Relaxed structures: amorphous Ti39Y35Zr26 oxide

A learned potential made each cell by melting and quenching, and DFT then relaxed it at 0 K.

A cell of the glass, with its volume free (O64Ti14Y12Zr9), relaxed in r2SCAN+rVV10:
99
Lattice="10.6629 0 0 0 10.6629 0 0 0 10.6629" pbc="T T T"
Y 0.795 8.421 0.147
Ti 6.068 1.111 0.221
O 5.514 2.927 0.241
Zr 5.881 5.043 0.186
O 9.006 8.628 0.187
O 8.023 4.441 0.283
O 0.085 10.612 0.274
O 10.527 6.458 0.36
O 3.203 8.676 0.374
O 7.06 10.161 0.427
O 3.953 5.594 0.481
O 8.495 1.849 0.699
O 0.138 3.612 0.669
O 7.098 6.704 1.164
Ti 9.21 3.476 1.499
O 1.867 1.375 1.579
Zr 3.406 10.384 1.627
Zr 7.526 8.649 1.722
Y 2.576 3.788 1.762
O 1.572 9.51 2.142
O 5.143 9.505 2.096
O 6.381 1.252 2.206
Ti 0.356 0.296 2.261
O 5.852 4.67 2.278
O 9.195 10.288 2.271
O 1.772 5.635 2.463
O 9.463 5.051 2.616
O 4.022 2.498 2.739
O 10.097 1.996 2.798
Ti 8.172 1.043 2.86
Ti 5.715 2.909 2.918
O 7.84 3.161 3.055
Zr 7.514 5.595 3.125
Ti 0.276 6.208 3.154
O 8.523 7.489 3.216
O 7.122 9.622 3.542
O 3.373 0.013 3.702
O 0.612 7.883 3.721
O 3.752 8.303 4.004
Ti 5.152 9.742 4.008
O 6.26 6.871 4.086
O 0.719 0.271 4.155
O 1.953 3.273 4.187
Zr 1.885 9.152 4.544
Ti 0.52 2.215 4.609
O 8.177 1.14 4.664
O 5.829 2.998 4.738
O 4.207 5.304 4.783
O 0.497 5.46 4.826
Ti 7.587 8.24 4.798
O 5.468 0.504 5.057
Ti 7.987 2.943 5.108
Ti 4.6 7.076 5.106
O 7.735 4.844 5.171
Y 3.633 1.642 5.402
O 9.806 3.179 5.463
Zr 2.364 4.948 5.611
O 5.764 8.675 5.56
O 8.809 7.162 5.817
O 2.662 7.093 5.862
O 8.157 9.523 6.036
O 1.331 1.778 6.136
O 0.412 8.865 6.374
O 2.782 10.048 6.416
Y 5.724 4.418 6.489
Y 9.725 5.297 6.464
O 3.603 3.655 6.778
O 5.367 6.523 6.812
Y 6.726 0.416 6.889
O 7.4 2.7 6.87
Ti 9.266 8.417 7.156
O 1.312 5.374 7.349
Y 0.571 0.234 7.483
O 4.645 1.213 7.463
Zr 1.692 7.614 7.612
Ti 5.86 7.786 8.079
O 7.688 7.627 8.183
O 5.679 9.603 8.198
O 10.329 7.251 8.268
O 3.76 8.016 8.335
O 9.258 9.952 8.277
Zr 3.626 10.204 8.279
O 9.381 4.779 8.59
O 2.326 1.153 8.688
O 5.949 4.27 8.791
O 1.574 9.34 8.802
O 9.915 1.671 8.935
Y 4.04 2.788 8.9
Y 8.084 3.081 9.068
O 7.024 1.138 9.234
Y 0.758 5.049 9.583
O 2.034 6.788 9.589
O 5.621 6.916 9.72
Y 8.651 6.594 9.969
Zr 8.83 0.001 10.121
O 2.415 3.577 10.125
Y 1.001 1.83 10.247
Ti 3.733 7.199 10.168
O 4.351 0.556 10.479

A cell of the glass, with its volume free (O62Ti13Y12Zr9), relaxed in r2SCAN+rVV10:
96
Lattice="10.6766 0 0 0 10.6766 0 0 0 10.6766" pbc="T T T"
Zr 1.997 0 0.026
O 8.039 4.414 0.059
O 5.521 9.24 0.145
O 0.205 5.993 0.259
O 2.787 6.136 0.264
O 6.506 1.476 0.521
O 4.697 3.836 0.479
Zr 9.706 9.807 0.616
Ti 6.686 7.808 0.95
O 3.738 0.536 0.999
O 2.904 8.749 0.954
Ti 1.324 7.299 1.064
O 0.469 0.506 1.245
O 8.941 2.262 1.675
O 1.974 3.582 1.66
O 10.389 8.201 1.849
Ti 4.397 9.539 1.827
Y 3.53 5.053 2.019
O 7.788 6.689 1.967
Y 8.189 4.41 2.319
O 8.559 10.021 2.288
Zr 7.27 1.089 2.446
O 5.634 8.224 2.441
O 2.042 6.739 2.667
Y 0.533 2.354 2.793
O 5.39 0.267 2.863
O 6.763 2.884 3.195
O 10.164 4.311 3.151
O 5.156 5.478 3.4
Ti 9.811 8.757 3.548
O 3.452 9.527 3.52
Y 6.79 7.044 3.993
O 0.63 9.602 4.084
Ti 4.103 0.48 4.186
O 4.287 2.479 4.2
O 10.43 7.178 4.159
O 2.273 1.146 4.296
O 7.674 4.975 4.373
O 10.164 1.318 4.46
O 7.413 0.565 4.555
Zr 5.672 4.008 4.614
Y 2.042 7.9 4.554
O 1.379 3.624 4.831
O 8.293 8.75 4.821
Zr 10.479 5.204 4.918
O 5.755 8.546 5.288
Ti 2.809 2.788 5.45
Zr 0.831 0.364 5.641
Ti 6.865 9.966 5.709
O 4.859 0.274 5.883
Y 8.67 1.938 5.906
O 1.328 6.14 5.897
O 3.68 7.035 5.859
O 3.908 4.176 5.977
O 6.2 5.941 5.976
O 8.981 6.44 6.007
O 9.386 3.993 6.209
O 6.737 3.243 6.277
O 2.386 9.579 6.436
Ti 7.878 5.07 6.516
O 10.326 9.502 6.55
Ti 5.185 7.318 6.689
Ti 9.074 8.155 6.721
O 2.411 1.528 6.892
O 10.507 1.6 7.04
O 7.228 0.585 7.142
Zr 2.743 5.552 7.23
O 7.492 8.761 7.332
Ti 3.795 10.27 7.494
Ti 6.027 2.136 7.68
O 4.954 8.859 7.855
O 1.811 3.981 8.115
O 4.675 6.138 8.181
Y 0.997 8.796 8.221
O 7.732 5.541 8.258
O 9.844 7.55 8.273
Ti 1.049 2.017 8.358
O 2.213 7.028 8.475
O 4.819 3.169 8.561
O 5.068 0.714 8.682
O 7.336 2.68 8.763
O 0.785 0.321 9
O 2.975 9.725 9.063
Y 6.899 10.026 9.154
Y 6.031 4.75 9.509
O 10.496 2.921 9.648
Y 3.953 7.702 9.738
O 2.495 1.969 9.895
Y 9.005 6.398 9.94
O 8.705 0.364 9.988
Zr 8.662 2.418 10.322
Y 1.533 4.29 10.33
Zr 4.553 1.988 10.449
O 0.705 8.842 10.431
O 8.122 8.423 10.47
O 5.796 6.601 10.665

A cell of the glass, with its volume free (O64Ti14Y12Zr9), relaxed in r2SCAN+rVV10:
99
Lattice="10.7214 0 0 0 10.7214 0 0 0 10.7214" pbc="T T T"
O 8.169 2.204 0.008
O 3.986 2.723 0.401
Zr 4.347 4.796 0.488
O 5.672 6.725 0.731
O 8.639 7.161 0.725
O 6.293 4.105 0.855
Ti 2.034 7.474 0.896
O 1.769 0.937 1.162
Y 9.906 0.934 1.217
O 3.898 8.63 1.227
O 0.556 3.749 1.49
O 3.319 6.295 1.51
O 6.763 9.037 1.484
O 9.737 9.433 1.506
Ti 7.16 2.678 1.639
Ti 2.7 10.115 1.628
O 4.561 0.191 1.666
Y 9.591 5.401 1.932
O 7.802 0.859 1.965
Ti 8.38 8.395 2.112
Ti 4.811 7.345 2.259
O 0.834 6.34 2.384
O 1.67 8.592 2.361
O 8.398 3.542 2.632
O 3.311 4.135 2.557
Y 3.754 1.986 2.735
Zr 6.286 10.565 2.83
O 5.976 2.11 3.041
Ti 1.427 4.045 3.058
O 5.48 5.856 3.336
O 8.271 6.866 3.327
O 2.705 10.689 3.422
O 10.151 1.286 3.629
O 5.549 8.467 3.689
O 1.794 2.41 3.776
O 8.093 9.626 3.763
Ti 1.473 7.279 3.864
O 10.465 4.272 4
O 3.326 7.305 4.036
Zr 9.087 2.822 4.413
O 1.98 5.314 4.462
Zr 3.984 5.115 4.569
O 5.336 0.187 4.688
Zr 1.105 0.58 4.688
Zr 6.747 6.98 4.7
O 4.197 3.017 4.892
O 1.453 9.071 4.912
Y 3.742 9.334 5.129
O 7.87 1.231 5.269
O 7.001 3.727 5.267
O 0.208 6.921 5.276
Zr 5.879 1.98 5.423
Ti 8.376 10.198 5.502
O 5.131 6.159 5.907
O 7.165 8.64 5.876
O 2.744 0.509 5.964
O 10.206 10.27 5.996
O 0.852 2.223 6.24
O 9.352 3.834 6.23
Y 0.592 4.868 6.171
O 7.846 6.31 6.402
Zr 2.918 2.438 6.681
O 2.933 4.5 6.719
Ti 7.797 4.554 6.721
Zr 0.635 8.36 6.678
O 2.999 8.439 7.117
O 4.985 2.005 7.236
O 7.829 10.2 7.406
O 1.349 6.543 7.696
Ti 7.708 8.219 7.686
O 9.541 7.896 7.828
Y 4.04 6.235 7.886
Y 0.185 1.014 8.089
O 8.775 1.773 8.176
O 0.931 9.614 8.315
O 7.663 4.228 8.49
O 0 4.337 8.495
O 6.2 7.362 8.51
O 2.453 1.919 8.607
Ti 2.665 9.043 8.952
Ti 8.009 0.304 9.109
Ti 1.017 5.615 9.218
O 3.994 10.172 9.305
Y 4.662 1.546 9.379
O 5.056 4.971 9.357
Ti 9.123 3.257 9.507
O 7.809 8.974 9.494
O 3.308 7.481 9.651
O 6.366 0.383 9.877
O 9.674 10.699 9.854
O 10.615 2.209 9.983
O 2.472 4.823 9.966
Y 7.132 5.731 10.095
Y 9.973 8.58 10.101
Y 5.636 8.886 10.268
O 0.554 6.79 10.542
Y 1.801 2.793 10.63
O 9.027 4.691 10.648
O 1.695 9.188 10.713

A cell of the glass, with its volume free (O62Ti13Y12Zr9), relaxed in r2SCAN+rVV10:
96
Lattice="10.6463 0 0 0 10.6463 0 0 0 10.6463" pbc="T T T"
O 3.61 8.777 0.011
O 1.392 3.506 0.081
O 0.626 8.84 0.21
Ti 5.212 1.795 0.296
O 7.292 6.845 0.356
O 0.589 0.752 0.465
O 3.349 1.283 0.5
O 4.711 3.645 0.504
Zr 2.245 7.439 0.652
Zr 10.434 4.935 0.882
O 5.939 9.087 0.852
Zr 9.094 1.671 1.013
Ti 1.883 2.04 1.309
O 3.361 6.104 1.737
O 5.61 1.113 1.831
Ti 0.658 9.915 1.85
O 9.292 10.457 1.83
Y 4.07 10.019 1.95
O 0.694 6.311 2.007
O 10.589 2.638 2.119
O 8.863 4.907 2.125
Zr 6.602 7.663 2.119
O 6.162 5.52 2.155
O 2.228 8.701 2.302
Zr 4.245 4.422 2.484
O 1.908 0.513 2.557
O 8.04 2.393 2.594
O 2.826 2.92 2.697
O 8.532 7.838 2.664
O 4.857 8.012 3.228
Ti 7.418 4.441 3.316
O 5.715 3.508 3.526
O 0.073 9.37 3.506
Ti 8.732 9.549 3.485
O 6.859 9.606 3.463
Y 9.923 6.544 3.882
Y 2.788 7.195 3.871
O 4.403 0.066 4.038
Zr 9.712 2.503 4.039
Y 6.48 1.44 4.065
O 3.575 5.109 4.374
O 8.816 0.545 4.522
Y 2.672 1.256 4.519
O 10.432 4.295 4.54
O 7.913 5.7 4.483
O 7.939 3.153 4.927
Zr 5.436 9.065 4.948
O 0.495 1.427 5.001
O 1.125 6.735 5.076
O 9.202 8.778 5.239
Ti 10.579 10.279 5.428
O 1.761 9.904 5.536
O 5.122 2.461 5.795
Ti 4.431 4.271 5.836
O 3.731 8.136 5.762
O 6.219 0.032 6
O 2.597 2.957 5.951
Y 1.253 4.799 6.01
O 6.585 7.986 6.142
O 5.915 5.147 6.176
Y 8.139 4.667 6.579
O 3.468 0.526 7.001
O 10.085 5.674 6.995
Ti 2.859 9.321 6.99
O 3.481 5.245 7.146
Y 7.977 9.47 7.054
O 10.09 10.412 7.153
Zr 5.534 1.392 7.441
Ti 2.542 2.097 7.582
Y 5.311 6.797 7.561
O 9.455 2.98 7.804
O 7.401 0.761 8.021
O 6.669 3.192 8.08
O 1.412 3.704 8.122
O 4.291 8.811 8.13
O 1.51 8.897 8.141
Y 0.31 6.969 8.398
O 3.979 2.636 8.485
O 7.472 5.904 8.47
O 1.195 1.231 8.587
Ti 8.033 2.229 8.841
O 9.385 8.53 8.774
O 6.741 8.478 8.891
Ti 0.157 2.762 9.08
Zr 0.121 10.168 9.262
O 5.277 0.436 9.521
Y 3.216 4.567 9.455
O 4.924 5.857 9.529
Ti 8.133 7.237 9.497
O 9.315 0.924 9.625
Ti 5.221 9.253 9.732
O 1.787 6.187 9.78
O 9.7 6.167 10.08
O 9.463 3.357 10.315
Y 6.543 4.819 10.432
O 7.125 2.372 10.575

A cell of the glass, with its volume free (O64Ti14Y12Zr9), relaxed in r2SCAN+rVV10:
99
Lattice="10.6635 0 0 0 10.6635 0 0 0 10.6635" pbc="T T T"
Ti 7.123 3.421 0.283
Y 10.313 1.453 0.393
O 5.379 2.67 0.431
O 2.986 4.146 0.472
O 3.214 7.493 0.491
O 2.155 1.062 0.55
Ti 6.37 8.579 0.56
O 8.219 2.199 1.015
Ti 1.216 7.421 1.025
Ti 1.114 4.461 1.066
Zr 2.95 9.689 1.144
O 10.063 7.717 1.445
Zr 4.22 5.9 1.596
Y 8.377 6.148 1.562
O 6.02 7.102 1.634
Y 6.744 0.695 1.738
Zr 3.585 2.523 1.689
O 7.024 4.419 1.845
O 4.921 9.611 1.856
O 2.009 5.94 2.1
O 7.558 9.392 2.115
O 10.226 4.81 2.179
O 10.435 0.301 2.402
O 1.46 2.985 2.417
O 1.736 8.585 2.493
O 2.863 0.498 2.689
O 4.289 4.133 2.698
O 5.115 1.664 2.84
Y 9.52 9.038 3.177
O 4.288 6.798 3.51
O 8.165 7.166 3.492
Zr 1.092 1.11 3.647
O 7.722 1.681 3.662
Y 6.224 3.518 3.693
Y 6.008 8.243 3.658
Ti 10.55 4.112 3.912
Ti 4.237 0.275 3.989
Y 2.21 7.029 4.052
O 8.839 4.443 4.465
O 3.585 9.262 4.615
O 5.989 10.456 4.584
O 10.617 2.442 4.675
O 1.133 5.077 4.825
O 6.128 5.422 4.764
O 3.451 1.477 4.955
O 8.543 9.982 5.04
Ti 7.362 0.887 5.168
O 0.942 0.05 5.289
Zr 7.975 6.061 5.295
O 0.903 8.133 5.465
O 6.367 2.49 5.787
O 6.808 7.843 5.778
Ti 4.712 5.962 5.929
O 3.915 4.306 5.964
O 9.278 7.411 5.975
O 3.038 6.717 6.116
Zr 2.415 9.388 6.276
Ti 8.248 8.91 6.509
Ti 2.114 4.747 6.62
Y 0.014 1.549 6.878
Y 4.205 2.22 6.9
O 1.722 3.076 6.876
O 8.302 1.15 6.971
Ti 0.155 7.546 7.104
O 2.628 0.478 7.25
O 7.74 5.186 7.165
Zr 7.497 3.177 7.444
O 0.648 5.709 7.435
O 4.19 8.913 7.391
O 5.208 6.348 7.57
O 9.837 9.202 7.576
O 9.592 3.387 7.754
O 5.65 0.704 7.921
O 1.63 8.315 7.967
O 7.22 9.323 8.054
O 5.601 3.681 8.24
O 3.017 5.035 8.448
O 9.438 6.851 8.639
Ti 5.202 9.743 8.601
Y 3.456 7.223 8.818
Ti 7.567 0.447 8.936
Y 6.959 6.436 8.896
O 0.409 1.031 8.983
O 3.436 2.404 9.024
Zr 10.103 4.914 8.974
Zr 2.355 0.781 9.215
O 7.538 2.254 9.26
Ti 4.235 4.067 9.445
O 5.473 8.055 9.655
Y 9.791 8.695 9.814
O 3.684 9.968 9.818
O 8.922 0.002 10.07
O 8.178 4.849 10.074
O 6.389 10.418 10.312
O 0.169 3.522 10.439
O 5.175 5.435 10.351
O 0.724 5.974 10.488
O 7.874 7.73 10.593
O 1.187 9.026 10.644

A cell of the glass, with its volume free (O62Ti13Y12Zr9), relaxed in r2SCAN+rVV10:
96
Lattice="10.7424 0 0 0 10.7424 0 0 0 10.7424" pbc="T T T"
O 5.432 8.994 0.007
O 5.887 1.488 0.148
Y 10.336 10.058 0.338
O 7.933 10.177 0.333
O 2.667 2.234 0.422
O 3.607 6.595 0.409
O 8.516 5.325 0.561
O 10.35 1.473 0.669
Ti 2.812 0.523 0.91
O 7.579 7.713 0.861
Ti 5.765 10.577 0.906
Y 4.501 3.387 1.075
O 1.138 6.748 1.35
Y 5.557 7.093 1.416
O 9.893 8.176 1.4
Y 8.211 1.685 1.623
O 1.485 10.092 1.567
Y 0.854 3.045 1.753
O 4.265 10.659 1.945
Ti 2.803 6.089 2.006
O 2.595 4.283 2.099
O 4.859 5.227 2.244
Ti 8.081 8.981 2.157
O 7.022 3.513 2.312
Ti 8.458 4.752 2.294
O 6.762 0.134 2.448
O 9.52 3.288 2.425
O 9.273 10.493 2.709
Ti 0.019 7.388 2.828
O 3.752 7.551 2.833
O 2.167 1.445 2.86
O 6.387 8.49 2.947
O 4.654 2.568 3.172
O 9.943 5.762 3.232
O 7.243 5.874 3.32
Ti 1.54 10.591 3.501
O 1.623 6.39 3.813
O 8.895 8.141 3.753
Zr 5.805 4.381 3.9
O 0.748 8.792 3.915
Ti 3.095 2.9 4.134
Y 5.293 10.274 4.085
O 1.204 3.399 4.204
O 3.014 10.015 4.438
Zr 2.863 7.942 4.571
O 0.335 0.551 4.698
Zr 6.934 7.395 4.708
O 3.886 4.404 4.799
Zr 9.448 9.971 4.776
Zr 0.273 5.071 4.953
O 4.99 8.271 5.195
O 7.361 9.578 5.172
O 6.459 3.084 5.386
O 9.466 3.873 5.374
O 5.876 5.814 5.554
O 8.562 0.89 5.786
O 3.126 2.085 5.788
O 5.361 0.3 6.202
Y 0.816 2.191 6.171
O 0.073 6.514 6.403
O 2.787 7.106 6.35
Zr 8.175 2.808 6.473
O 7.958 7.186 6.484
O 1.458 4.333 6.68
O 10.018 9.138 6.686
Y 4.714 3.695 6.778
Ti 7.008 10.63 6.754
Y 5.054 7.253 7.27
O 1.464 0.42 7.446
Ti 9.451 7.196 7.401
Ti 2.119 5.836 7.499
O 9.962 2.655 7.643
Y 3.657 0.218 7.757
O 6.916 3.842 7.905
O 3.874 5.395 7.9
O 6.672 9.299 7.948
O 7.281 1.326 7.983
O 3.83 8.814 8.11
Ti 0.186 10.027 8.097
O 4.697 2.116 8.397
O 9.186 5.659 8.567
O 1.484 6.595 9.015
O 9.916 0.361 9.072
O 9.276 8.163 9.145
Ti 6.298 2.373 9.218
O 6.448 6.793 9.231
Zr 7.44 5.073 9.517
O 0.95 9.207 9.517
Zr 10.011 2.505 9.624
Zr 7.377 8.624 9.734
Y 2.917 8.316 9.952
O 3.295 10.593 10.067
O 8.154 2.822 10.168
O 5.8 4.033 10.174
Y 10.509 6.248 10.373
O 0.226 4.04 10.507
